Relaxed structures from a DFT study of an O vacancy near the interface of Al2O3 on Ge(001)

They can include metastable forms and reference structures, such as a clean host or a free molecule. Learned potentials proposed many of the starting structures, and made any amorphous part.

A periodic cell (Al52Ge96H4O89, charge +1, net moment 1 μB), relaxed in r2SCAN:
241
Lattice="11.3521 0 0 0 11.3521 0 0.9681 0.4424 29.8057" pbc="T T T"
O 8.509 8.782 0.085
Ge 5.007 10.589 0.402
Ge 2.063 1.964 0.498
Ge 4.4 4.239 0.462
Ge 7.486 1.432 0.681
Ge 10.576 4.892 0.693
Ge 1.062 6.55 0.792
Ge 7.455 7.468 0.819
Ge 9.873 9.732 0.866
Ge 3.344 0.331 1.883
Ge 0.281 3.047 1.878
Ge 5.973 2.951 1.911
Ge 3.067 5.75 1.94
Ge 5.811 8.814 1.958
Ge 8.84 5.868 2.08
Ge 0.237 8.487 2.063
Ge 8.763 0.073 2.2
Ge 1.743 10.142 3.2
Ge 4.447 7.274 3.307
Ge 10.272 1.579 3.361
Ge 1.735 4.32 3.433
Ge 7.328 4.433 3.35
Ge 4.622 1.616 3.482
Ge 7.308 10.016 3.526
Ge 10.171 7.25 3.599
Ge 3.063 8.701 4.749
Ge 0.344 0.156 4.757
Ge 8.788 2.997 4.767
Ge 5.911 5.876 4.761
Ge 5.962 0.151 4.906
Ge 3.137 2.967 4.888
Ge 0.297 5.762 4.857
Ge 8.75 8.663 4.962
Ge 10.194 4.38 6.237
Ge 4.53 4.454 6.228
Ge 1.674 7.266 6.217
Ge 4.491 10.074 6.225
Ge 10.228 10.135 6.224
Ge 1.707 1.542 6.261
Ge 7.399 1.591 6.254
Ge 7.314 7.221 6.282
Ge 5.946 3.02 7.647
Ge 0.249 8.676 7.649
Ge 3.11 0.126 7.677
Ge 8.812 0.174 7.681
Ge 0.259 2.971 7.662
Ge 8.772 5.799 7.655
Ge 3.102 5.856 7.656
Ge 5.904 8.673 7.669
Ge 4.528 1.577 9.062
Ge 10.209 1.585 9.106
Ge 1.676 4.416 9.068
Ge 7.363 4.405 9.077
Ge 10.169 7.248 9.059
Ge 4.498 7.267 9.083
Ge 1.672 10.081 9.064
Ge 7.348 10.094 9.068
Ge 5.954 0.185 10.511
Ge 11.644 0.16 10.493
Ge 3.077 2.961 10.496
Ge 8.755 2.983 10.508
Ge 11.601 5.846 10.494
Ge 5.95 5.856 10.463
Ge 3.063 8.67 10.493
Ge 8.743 8.651 10.5
Ge 4.537 4.417 11.817
Ge 10.194 10.099 11.836
Ge 10.177 4.408 11.884
Ge 1.639 7.293 11.932
Ge 4.465 10.119 11.864
Ge 1.675 1.547 11.981
Ge 7.377 1.578 11.972
Ge 7.31 7.245 11.955
Ge 3.119 5.812 13.217
Ge 11.504 2.94 13.347
Ge 5.913 3.059 13.316
Ge 8.753 5.775 13.338
Ge 5.838 8.727 13.308
Ge 11.587 8.784 13.344
Ge 8.874 11.485 13.332
Ge 3.087 11.432 13.423
Ge 1.706 4.374 14.582
Ge 4.622 1.52 14.723
Ge 4.404 7.256 14.703
Ge 10.132 7.323 14.661
Ge 7.299 10.153 14.653
Ge 7.45 4.266 14.835
Ge 10.299 1.442 14.91
Ge 1.489 10.235 14.941
Ge 11.696 5.923 15.855
Ge 6.196 6.06 15.893
Ge 6.482 0.643 16.009
Ge 2.968 2.801 15.991
Ge 8.506 8.579 16.037
Ge 2.679 8.414 16.145
Ge 8.353 2.332 16.157
O 7.365 7.247 16.634
Ge 11.777 0.439 16.789
O 1.399 7.094 16.896
O 1.702 1.96 17.042
H 10.996 5.18 17.01
H 6.046 0.369 17.448
O 6.238 3.282 17.499
O 3.417 3.638 17.51
O 3.469 9.168 17.478
O 9.084 9.375 17.466
O 5.55 5.919 17.59
O 8.755 2.408 17.921
Al 4.989 4.27 18.142
O 6.38 9.154 18.173
Al 6.397 7.333 18.445
Al 1.828 3.152 18.546
Al 1 6.652 18.643
Al 4.679 9.205 18.691
Al 7.035 2.451 18.874
O 1.739 5.049 18.858
O 11.44 3.012 19.012
Al 8.213 9.287 18.997
O 5.796 1.258 19.188
O 7.926 7.45 19.327
O 10.712 6.094 19.369
Al 9.882 2.16 19.513
O 4.952 7.685 19.549
O 1.421 8.03 19.536
O 4.507 4.647 19.762
O 4.41 10.409 19.943
O 9.997 8.848 20
O 8.205 1.709 20.124
O 6.965 3.776 20.089
Al 11.204 4.48 20.124
Al 9.469 7.156 20.105
O 7.663 10.548 20.077
O 2.525 2.982 20.208
Al 6.008 11.289 20.212
Al 2.828 4.844 20.347
O 10.318 0.619 20.552
Al 11.692 8.891 20.55
O 9.75 3.66 20.666
O 1.312 10.422 20.952
Al 5.702 4.386 21.149
O 3.161 6.39 21.217
Al 3.109 10.41 21.161
O 1.076 4.98 21.316
Al 4.64 7.469 21.295
Al 8.569 11.644 21.288
Al 8.182 3.148 21.356
O 5.786 6.104 21.592
Al 11.62 0.392 21.686
O 8.931 6.846 21.783
Al 2.726 2.369 21.878
O 11.538 7.654 21.923
O 3.429 0.624 22.031
Al 1.615 6.525 22.039
O 3.559 8.911 22.026
O 6.216 11.485 21.98
O 4.537 3.343 22.054
O 6.33 8.446 22.099
O 0.975 1.861 22.297
Al 7.18 6.895 22.284
O 8.612 1.711 22.447
O 7.304 4.244 22.449
O 8.505 10.345 22.663
Al 10.171 7.157 23.031
Al 4.896 0.581 23.079
Al 6.77 9.852 23.087
O 11.225 10.889 23.194
O 2.558 3.227 23.5
O 1.932 6.521 23.7
Al 4.286 3.481 23.811
Al 3.866 9.038 23.789
O 5.11 10.353 23.87
Al 0.874 2.662 24.038
O 7.449 6.449 23.968
Al 9.709 10.266 24.006
Al 8.801 1.857 24.151
Al 7.144 4.577 24.156
O 10.463 5.806 24.18
O 9.984 8.465 24.176
O 4.822 1.84 24.298
O 10.272 2.865 24.354
O 4.511 7.597 24.39
O 5.316 4.777 24.533
O 2.573 9.987 24.633
Al 1.028 10.889 24.576
O 7.353 2.742 24.65
Al 0.821 5.883 24.765
O 7.164 9.147 24.833
O 8.994 11.628 24.973
O 1.299 1.211 25.053
O 12.169 4.188 25.2
Al 9.983 4.363 25.36
Al 4.93 6.332 25.443
Al 7.666 7.493 25.368
O 11.194 10.055 25.603
O 8.205 4.699 25.692
Al 5.164 1.497 26.047
Al 10.726 8.247 25.962
O 6.56 0.402 26.189
O 12.029 6.969 26.154
Al 6.425 9.996 26.268
O 3.721 0.568 26.43
Al 7.306 3.249 26.386
O 9.057 7.654 26.42
Al 3.251 10.134 26.361
O 6.369 6.885 26.469
O 2.765 3.073 26.625
Al 2.123 1.42 26.747
O 3.801 5.865 26.721
Al 8.381 11.72 26.729
O 5.612 3.025 26.83
Al 0.925 3.805 26.979
O 10.455 4.01 27.046
O 2.784 8.484 26.951
O 4.889 9.603 26.966
O 8.45 2.157 27.075
O 1.7 10.947 27.225
Al 2.175 6.807 27.268
O 7.92 9.986 27.32
Al 11.263 10.573 27.442
O 11.957 2.141 27.524
Al 3.528 4.3 27.567
O 9.989 11.75 27.552
O 10.724 8.904 27.684
Al 10.144 2.267 27.791
O 1.813 5.058 27.855
Al 8.983 8.69 27.945
Al 6.41 6.827 28.271
Al 3.898 8.609 28.428
H 5.536 10.564 28.846
O 6.266 5.187 28.87
O 8.009 7.474 28.897
O 2.652 1.343 28.973
O 2.557 7.321 28.967
Al 2.143 11.031 28.992
H 10.961 5.077 29.122
O 5.26 7.782 29.075
O 11.772 10.82 29.31
O 3.98 3.756 29.352
O 9.684 2.578 29.491
O 3.299 9.905 29.459
O 7.32 0.757 29.676

A periodic cell (Al52Ge96H4O89, charge +1, net moment 1 μB), relaxed in r2SCAN:
241
Lattice="11.3521 0 0 0 11.3521 0 0.9681 0.4424 29.8057" pbc="T T T"
O 8.505 8.773 0.076
Ge 5.012 10.629 0.427
Ge 2.032 1.975 0.5
Ge 4.371 4.24 0.493
Ge 7.452 1.464 0.67
Ge 10.572 4.941 0.732
Ge 1.058 6.589 0.806
Ge 7.442 7.484 0.88
Ge 9.859 9.754 0.881
Ge 3.346 0.383 1.886
Ge 5.972 2.985 1.914
Ge 0.284 3.088 1.89
Ge 3.071 5.802 1.934
Ge 5.829 8.878 1.987
Ge 8.852 5.917 2.122
Ge 0.242 8.536 2.055
Ge 8.763 0.13 2.17
Ge 1.745 10.203 3.199
Ge 4.455 7.331 3.314
Ge 10.274 1.629 3.36
Ge 1.75 4.376 3.436
Ge 7.33 4.479 3.359
Ge 4.63 1.668 3.492
Ge 7.335 10.086 3.538
Ge 10.196 7.315 3.618
Ge 0.364 0.232 4.75
Ge 3.085 8.781 4.731
Ge 8.809 3.062 4.755
Ge 5.939 5.949 4.754
Ge 5.989 0.224 4.897
Ge 3.167 3.044 4.878
Ge 0.329 5.837 4.852
Ge 8.789 8.748 4.957
Ge 1.737 1.627 6.248
Ge 7.428 1.672 6.243
Ge 4.561 4.538 6.222
Ge 10.221 4.456 6.222
Ge 1.71 7.357 6.203
Ge 4.518 10.157 6.212
Ge 10.264 10.219 6.233
Ge 7.355 7.307 6.268
Ge 0.309 3.077 7.633
Ge 5.998 3.119 7.62
Ge 8.82 5.895 7.631
Ge 3.153 5.97 7.625
Ge 0.306 8.77 7.634
Ge 5.949 8.77 7.633
Ge 3.162 0.237 7.653
Ge 8.851 0.281 7.663
Ge 4.584 1.7 9.045
Ge 1.731 4.542 9.031
Ge 10.24 7.331 9.04
Ge 1.738 10.191 9.038
Ge 7.377 10.204 9.038
Ge 10.26 1.702 9.075
Ge 7.4 4.521 9.056
Ge 4.565 7.369 9.059
Ge 0.364 0.295 10.431
Ge 3.168 3.142 10.447
Ge 3.155 8.79 10.447
Ge 8.797 8.756 10.413
Ge 6 0.306 10.489
Ge 8.824 3.133 10.458
Ge 5.996 5.962 10.456
Ge 11.69 5.956 10.488
Ge 10.252 10.201 11.721
Ge 1.757 1.734 11.872
Ge 7.447 1.737 11.905
Ge 10.26 4.513 11.883
Ge 4.574 4.589 11.877
Ge 1.78 7.404 11.901
Ge 7.389 7.371 11.895
Ge 4.527 10.232 11.865
Ge 9.037 0.347 13.184
Ge 11.735 8.966 13.191
Ge 3.093 0.262 13.325
Ge 11.585 3.02 13.321
Ge 5.995 3.183 13.294
Ge 8.879 5.975 13.303
Ge 5.942 8.821 13.275
Ge 3.202 6.009 13.352
Ge 7.46 10.357 14.452
Ge 4.58 1.694 14.647
Ge 1.671 4.544 14.599
Ge 10.375 7.509 14.58
Ge 7.489 4.548 14.762
Ge 4.472 7.58 14.831
Ge 1.249 10.688 14.763
Ge 10.524 1.371 14.904
Ge 6.424 0.655 15.828
Ge 3.145 3.175 15.939
Ge 8.737 8.843 15.855
Ge 11.577 5.965 15.976
Ge 6.386 6.438 16.007
Ge 2.409 8.71 16.091
Ge 8.008 2.566 16.363
O 7.773 7.48 16.448
O 4.185 4.438 16.598
H 10.599 5.09 16.79
H 6.023 11.362 17.144
O 0.984 7.038 17.25
O 2.325 2.377 17.292
O 6.652 3.283 17.54
O 3.069 9.207 17.638
O 8.988 9.735 17.724
O 6.061 5.99 17.789
Al 5.303 4.361 17.878
O 8.815 2.194 18.021
O 6.071 8.892 18.162
Ge 10.695 10.182 18.485
Al 1.72 3.089 18.704
Al 4.401 9.086 18.678
Al 7.628 9.332 18.799
O 1.958 4.891 18.917
Al 1.067 6.417 18.862
O 5.769 1.235 18.965
Al 7.169 2.234 18.952
O 11.374 3.022 19.104
Al 6.233 7.084 19.157
O 7.953 7.646 19.377
Al 9.888 2.017 19.515
O 4.604 4.395 19.494
O 10.701 5.987 19.522
O 4.634 7.691 19.717
O 10.443 8.8 19.911
O 4.24 10.374 19.928
O 10.622 0.401 20.054
Al 9.518 7.227 20.054
O 1.641 7.468 20.147
O 7.266 10.401 20.132
Al 5.715 11.352 20.079
O 8.275 1.425 20.242
O 7.051 3.49 20.198
O 2.546 2.806 20.288
Al 11.109 4.379 20.308
Al 3.047 4.588 20.395
O 9.751 3.44 20.836
O 6.191 6.066 20.803
Al 5.724 4.315 20.895
Al 11.941 8.644 20.858
O 1.326 10.26 21.051
Al 3.088 10.315 21.248
O 1.087 4.861 21.352
O 3.44 6.017 21.443
Al 4.6 7.385 21.444
Al 8.191 3.029 21.496
Al 7.855 11.555 21.542
Al 11.494 11.581 21.585
O 8.991 6.862 21.728
O 6.061 0.524 21.757
Al 2.492 2.152 21.906
O 4.598 3.549 21.996
Al 1.723 6.411 21.955
O 3.351 0.53 22.091
O 3.46 8.773 22.079
Al 7.294 6.461 22.189
O 11.549 7.576 22.186
O 6.19 8.002 22.24
O 0.79 1.707 22.274
O 7.426 4.465 22.438
O 8.471 1.583 22.576
O 8.139 10.194 22.767
Al 4.887 0.554 23.052
Al 10.106 7.101 23.103
O 11.039 10.776 23.118
Al 6.638 9.325 23.34
O 2.519 3.081 23.425
Al 4.254 3.483 23.718
O 2.008 6.389 23.654
O 5.104 10.24 23.652
Al 3.747 8.969 23.838
O 7.49 6.416 23.969
Al 9.546 10.187 24.003
Al 0.787 2.612 24.051
O 4.819 1.832 24.239
Al 7.117 4.573 24.194
O 10.439 5.749 24.196
O 9.806 8.414 24.214
Al 8.748 1.812 24.276
O 10.211 2.836 24.347
O 4.499 7.59 24.446
O 5.283 4.778 24.497
Al 0.912 10.844 24.53
O 7.305 2.782 24.616
O 2.502 9.985 24.602
Al 0.839 5.837 24.712
O 1.213 1.155 25.016
O 7.059 8.962 25.022
O 8.931 11.544 24.989
O 12.157 4.134 25.155
Al 9.951 4.35 25.362
Al 4.882 6.292 25.488
Al 7.682 7.318 25.478
O 11.143 9.997 25.583
O 8.173 4.703 25.72
Al 5.145 1.461 26.017
Al 10.69 8.209 25.996
O 12.002 6.941 26.085
O 6.522 11.674 26.183
O 3.677 0.557 26.349
Al 7.276 3.244 26.4
Al 6.395 9.924 26.421
Al 3.167 10.13 26.376
O 6.342 6.748 26.508
O 9.059 7.575 26.51
O 2.726 3.068 26.628
Al 2.093 1.406 26.747
O 3.725 5.841 26.721
O 5.612 2.96 26.81
Al 8.349 11.655 26.764
O 8.472 2.114 26.913
O 2.707 8.47 26.913
O 4.802 9.583 26.95
Al 0.882 3.784 26.957
O 10.428 3.997 27.019
O 1.668 10.948 27.214
Al 2.108 6.8 27.263
O 7.914 9.94 27.384
O 11.91 2.113 27.47
Al 11.244 10.55 27.464
O 9.958 11.716 27.548
Al 3.422 4.312 27.617
O 10.729 8.875 27.692
Al 10.115 2.241 27.765
O 1.725 5.056 27.834
Al 8.997 8.65 28.041
Al 6.4 6.779 28.323
Al 3.837 8.58 28.413
O 2.618 1.358 28.945
O 6.246 5.142 28.881
O 2.525 7.303 28.944
H 5.496 10.569 28.898
O 7.981 7.448 28.951
O 5.228 7.778 29.018
Al 2.112 11.047 29.007
H 10.955 5.142 29.159
O 3.928 3.782 29.343
O 11.742 10.827 29.291
O 9.593 2.609 29.405
O 3.26 9.899 29.409
O 7.303 0.793 29.617

A periodic cell (Al52Ge96H4O89, charge +2), relaxed in r2SCAN:
241
Lattice="11.3521 0 0 0 11.3521 0 0.9681 0.4424 29.8057" pbc="T T T"
O 8.499 8.761 0.078
Ge 4.999 10.61 0.424
Ge 2.027 1.966 0.501
Ge 4.366 4.234 0.495
Ge 7.439 1.447 0.68
Ge 10.562 4.92 0.729
Ge 1.049 6.57 0.816
Ge 7.434 7.466 0.866
Ge 9.85 9.74 0.885
Ge 3.33 0.358 1.886
Ge 5.955 2.964 1.917
Ge 0.267 3.065 1.889
Ge 3.057 5.776 1.945
Ge 5.811 8.848 1.979
Ge 8.835 5.891 2.116
Ge 0.226 8.512 2.061
Ge 8.744 0.105 2.178
Ge 1.729 10.172 3.203
Ge 4.439 7.305 3.317
Ge 10.255 1.602 3.363
Ge 1.732 4.345 3.437
Ge 7.314 4.452 3.36
Ge 4.611 1.642 3.492
Ge 7.314 10.055 3.535
Ge 10.176 7.285 3.616
Ge 0.341 0.195 4.748
Ge 3.062 8.743 4.739
Ge 8.785 3.029 4.759
Ge 0.305 5.801 4.849
Ge 5.917 5.915 4.755
Ge 5.965 0.189 4.895
Ge 3.144 3.008 4.879
Ge 8.764 8.713 4.955
Ge 1.714 1.584 6.243
Ge 7.401 1.633 6.247
Ge 10.201 4.42 6.221
Ge 4.537 4.498 6.222
Ge 1.683 7.31 6.212
Ge 4.496 10.118 6.212
Ge 10.238 10.181 6.233
Ge 7.331 7.269 6.265
Ge 3.132 0.189 7.649
Ge 0.281 3.026 7.625
Ge 5.964 3.075 7.626
Ge 3.125 5.916 7.634
Ge 8.792 5.854 7.626
Ge 0.27 8.723 7.639
Ge 5.923 8.725 7.631
Ge 8.822 0.235 7.667
Ge 4.546 1.644 9.048
Ge 1.703 4.47 9.034
Ge 7.378 4.478 9.048
Ge 10.193 7.288 9.05
Ge 1.709 10.141 9.033
Ge 7.346 10.156 9.041
Ge 10.234 1.656 9.073
Ge 4.54 7.322 9.056
Ge 11.682 0.236 10.429
Ge 5.975 5.915 10.45
Ge 3.13 8.745 10.443
Ge 8.746 8.71 10.44
Ge 5.965 0.254 10.491
Ge 3.123 3.059 10.468
Ge 8.792 3.082 10.454
Ge 11.65 5.89 10.469
Ge 10.22 10.156 11.729
Ge 4.567 4.51 11.842
Ge 1.715 1.632 11.911
Ge 7.416 1.684 11.895
Ge 10.224 4.46 11.878
Ge 1.75 7.331 11.858
Ge 7.332 7.321 11.931
Ge 4.494 10.181 11.874
Ge 8.988 0.296 13.196
Ge 11.695 8.866 13.156
Ge 11.522 2.941 13.326
Ge 5.966 3.12 13.289
Ge 3.169 5.916 13.28
Ge 8.842 5.915 13.307
Ge 5.872 8.783 13.328
Ge 3.068 11.519 13.379
Ge 1.681 4.446 14.537
Ge 7.418 10.316 14.488
Ge 10.311 7.475 14.575
Ge 4.566 1.635 14.66
Ge 7.451 4.501 14.753
Ge 4.406 7.42 14.824
Ge 1.232 10.48 14.789
Ge 10.4 1.371 14.939
Ge 6.403 0.627 15.869
Ge 3.163 3.147 15.935
Ge 11.693 5.987 15.852
Ge 8.723 8.837 15.904
Ge 6.376 6.398 16.039
Ge 2.466 8.618 16.142
Ge 7.978 2.55 16.373
O 7.754 7.453 16.445
O 4.179 4.428 16.599
H 10.891 5.258 16.952
O 1.31 7.168 16.995
H 5.987 11.341 17.182
O 2.326 2.373 17.286
O 6.643 3.302 17.549
O 3.148 9.242 17.603
O 8.996 9.718 17.73
O 6.052 5.989 17.816
Al 5.283 4.363 17.898
O 8.813 2.227 18.011
O 6.09 8.899 18.173
Ge 10.706 10.251 18.545
Al 1.72 3.135 18.669
Al 1.136 6.553 18.687
Al 4.427 9.105 18.707
O 1.934 4.971 18.816
Al 7.636 9.351 18.821
O 5.777 1.271 18.974
Al 7.175 2.271 18.97
O 11.37 3.093 19.04
Al 6.247 7.091 19.184
O 10.761 6.114 19.405
O 7.965 7.664 19.397
Al 9.904 2.082 19.499
O 4.565 4.452 19.504
O 4.659 7.712 19.739
O 1.69 7.705 19.834
O 4.265 10.405 19.934
O 10.652 0.461 20.043
Al 9.553 7.294 20.045
O 10.441 8.885 19.976
O 7.294 10.45 20.13
Al 5.735 11.39 20.093
O 8.306 1.482 20.237
O 7.028 3.523 20.214
Al 11.12 4.485 20.204
O 2.527 2.9 20.264
Al 2.97 4.702 20.33
O 9.757 3.55 20.766
O 6.185 6.077 20.837
Al 12.022 8.669 20.802
Al 5.683 4.33 20.904
O 1.35 10.309 21.057
O 1.113 4.927 21.268
Al 3.108 10.367 21.255
O 3.402 6.095 21.43
Al 8.223 3.096 21.488
Al 4.621 7.435 21.471
Al 7.89 11.608 21.544
Al 11.526 11.626 21.59
O 9.059 6.876 21.718
O 6.097 0.571 21.764
Al 2.53 2.235 21.893
O 4.603 3.538 22.025
O 3.383 0.595 22.073
Al 1.754 6.34 22.108
O 11.683 7.546 22.131
O 3.477 8.823 22.088
Al 7.339 6.481 22.189
O 6.235 8.046 22.227
O 0.825 1.756 22.265
O 7.49 4.505 22.45
O 8.516 1.64 22.56
O 8.178 10.239 22.76
Al 4.911 0.607 23.051
Al 10.192 7.117 23.079
O 11.071 10.826 23.124
Al 6.678 9.371 23.327
O 2.517 3.138 23.436
O 5.137 10.286 23.642
Al 4.256 3.508 23.749
O 2.066 6.286 23.77
Al 3.789 9.029 23.844
O 7.499 6.444 23.968
Al 9.586 10.219 24.005
Al 0.802 2.625 24.065
Al 7.136 4.599 24.196
O 10.475 5.765 24.192
O 9.886 8.44 24.17
Al 8.757 1.837 24.272
O 4.811 1.855 24.263
O 10.221 2.85 24.353
O 4.504 7.611 24.413
O 5.296 4.807 24.497
Al 0.934 10.873 24.542
O 7.309 2.802 24.613
O 2.522 10.009 24.615
Al 0.836 5.824 24.799
O 1.233 1.179 25.034
O 7.075 8.991 25.009
O 8.936 11.568 24.986
O 12.139 4.125 25.203
Al 9.963 4.351 25.38
Al 4.875 6.32 25.479
Al 7.676 7.342 25.473
O 11.144 10.029 25.582
O 8.186 4.719 25.723
Al 5.142 1.477 26.036
Al 10.7 8.24 25.992
O 12.001 6.966 26.122
O 6.524 11.694 26.185
O 3.682 0.566 26.38
Al 7.276 3.262 26.398
Al 6.402 9.942 26.415
Al 3.173 10.142 26.395
O 6.337 6.773 26.502
O 9.066 7.61 26.48
O 2.725 3.077 26.65
O 3.73 5.857 26.723
Al 2.1 1.416 26.782
O 5.61 2.985 26.813
Al 8.348 11.674 26.761
O 8.467 2.132 26.924
O 2.713 8.482 26.933
O 4.811 9.585 26.941
Al 0.881 3.783 26.999
O 10.424 4.005 27.048
O 1.666 10.953 27.225
Al 2.116 6.813 27.284
O 7.914 9.956 27.382
O 11.907 2.115 27.503
Al 11.24 10.572 27.473
Al 3.436 4.325 27.621
O 9.95 11.731 27.557
O 10.726 8.898 27.69
Al 10.106 2.251 27.785
O 1.734 5.069 27.847
Al 8.995 8.663 28.031
Al 6.394 6.786 28.319
Al 3.841 8.586 28.431
O 2.619 1.353 28.942
O 6.229 5.15 28.881
O 7.985 7.445 28.931
H 5.495 10.562 28.888
O 2.532 7.309 28.964
O 5.235 7.789 29.031
Al 2.106 11.044 29.018
H 10.943 5.122 29.158
O 11.737 10.832 29.305
O 9.581 2.606 29.428
O 3.925 3.776 29.352
O 3.262 9.905 29.425
O 7.291 0.778 29.627
